Relaxed structures from a DFT study of the aqueous cleavage of the Si-H bond of Si(SiH3)(PH2)(OH)-H (a cluster model of silicon with phosphorus) by HF; 3 further explicit waters

They can include metastable forms and fragments. Learned potentials proposed many of the starting structures.

The reactants' complex (1 F, 14 H, 4 O, 1 P and 2 Si atoms, singlet), relaxed in B3LYP-D4 in a continuum of water:
22
pbc="F F F"
O 0.499 -0.382 -1.141
Si 1.031 1.131 -0.694
Si 0.044 2.809 -2.009
P 0.609 1.455 1.52
H 2.507 1.104 -0.848
F -2.067 -1.92 1.775
O 0.245 -1.853 2.413
O -2.089 -0.783 -0.711
O 1.585 -2.527 0.198
H -0.48 -0.563 -1.033
H -1.429 2.795 -1.801
H 0.318 2.618 -3.459
H 0.568 4.139 -1.596
H 1.305 2.691 1.6
H -0.678 2.032 1.356
H 1.289 -3.356 -0.207
H 0.486 -0.91 2.507
H -1.07 -1.892 2.062
H -2.521 -1.389 -1.333
H -2.152 -1.222 0.165
H 0.769 -2.165 1.619
H 1.229 -1.811 -0.382

The products' complex (1 F, 14 H, 4 O, 1 P and 2 Si atoms, singlet), relaxed in B3LYP-D4 in a continuum of water:
22
pbc="F F F"
O 0.034 0.706 -0.878
Si -1.571 0.433 -1.036
Si -2.672 1.447 0.771
P -1.959 -1.76 -1.404
H 0.248 -1.791 1.228
F -2.084 1.178 -2.403
O 1.927 -0.876 -1.745
O 1.511 1.347 1.381
O 3.492 -0.315 0.418
H 0.918 1.222 0.605
H -4.142 1.346 0.581
H -2.294 0.736 2.018
H -2.291 2.879 0.891
H -3.37 -1.627 -1.292
H -1.761 -2.108 -0.039
H 2.548 -0.784 -0.977
H 3.62 -1.044 1.044
H 1.638 -1.802 -1.733
H 1.752 2.286 1.364
H 0.72 0.08 -1.275
H 2.842 0.289 0.856
H 0.895 -1.843 1.626

An intermediate (1 F, 14 H, 4 O, 1 P and 2 Si atoms, singlet), relaxed in B3LYP-D4 in a continuum of water:
22
pbc="F F F"
O 1.05 1.311 -0.047
Si 0.912 -0.099 0.957
Si 1.106 0.012 3.3
P 0.33 -2.041 -0.096
H 2.418 -0.396 0.772
F -0.84 0.325 1.043
O -0.492 1.523 -2.067
O -0.122 -0.775 -3.183
O -2.63 1.321 -0.657
H 1.966 1.462 -0.327
H -0.162 -0.058 4.083
H 1.792 1.273 3.718
H 1.975 -1.106 3.774
H -0.737 -2.515 0.708
H 1.332 -2.898 0.422
H -2.1 0.895 0.059
H 0.16 1.48 -1.264
H -0.37 0.636 -2.566
H -0.902 -1.12 -3.645
H -0.011 -1.356 -2.397
H -3.26 0.645 -0.952
H -1.419 1.48 -1.632

An intermediate (1 F, 14 H, 4 O, 1 P and 2 Si atoms, singlet), relaxed in B3LYP-D4 in a continuum of water:
22
pbc="F F F"
O -0.971 0.732 -0.42
Si -1.023 -1.267 0.713
Si 0.799 -0.319 1.847
P -0.608 -2.058 -1.38
H -2.371 -0.729 0.996
F -1.151 -2.732 1.546
O -1.843 2.719 1.253
O 2.43 -0.835 -2.272
O 1.292 1.601 -1.656
H 1.858 2.073 -1.026
H 1.302 -1.211 2.929
H 1.922 -0.065 0.907
H 0.415 0.978 2.466
H -1.121 -3.366 -1.189
H -1.764 -1.532 -2.008
H -1.297 1.469 0.154
H -1.422 2.54 2.109
H -2.795 2.659 1.432
H 1.63 -1.368 -2.08
H 3.075 -1.118 -1.604
H 1.783 0.769 -1.866
H -0.139 1.061 -0.852
